Relaxed point defects in Nb3Os (Pm-3n)

Each is one defect in a periodic cell, named by the atoms that it adds and removes. Nearby atoms may have rearranged, and its site needn't be the most stable one. Unless it was free, the lattice is the bulk crystal's, which may come from another functional.

One interstitial O atom (Nb12OOs4), relaxed in r2SCAN with the lattice free:
17
Lattice="5.1923 0.1608 -5.1664 0.0825 5.0499 5.0885 5.1893 -5.1246 0.1578" pbc="T T T"
Os 5.281 0.094 -5.101
Nb 3.918 0.14 -2.589
Nb 6.499 0.074 -2.569
Os 7.829 -2.444 -2.496
Nb 5.202 2.676 -1.329
Nb 5.393 -2.465 -1.181
Nb 2.598 -1.31 0.014
Os 5.212 0.046 0.034
Nb 2.656 1.271 -0.006
Nb 7.856 -1.248 0.081
Nb 7.748 1.283 0.207
Nb 5.256 2.59 1.248
Nb 5.262 -2.571 1.413
Os 2.503 2.648 2.343
Nb 6.534 -0.011 2.678
Nb 3.908 0.055 2.707
O 3.597 1.896 3.849
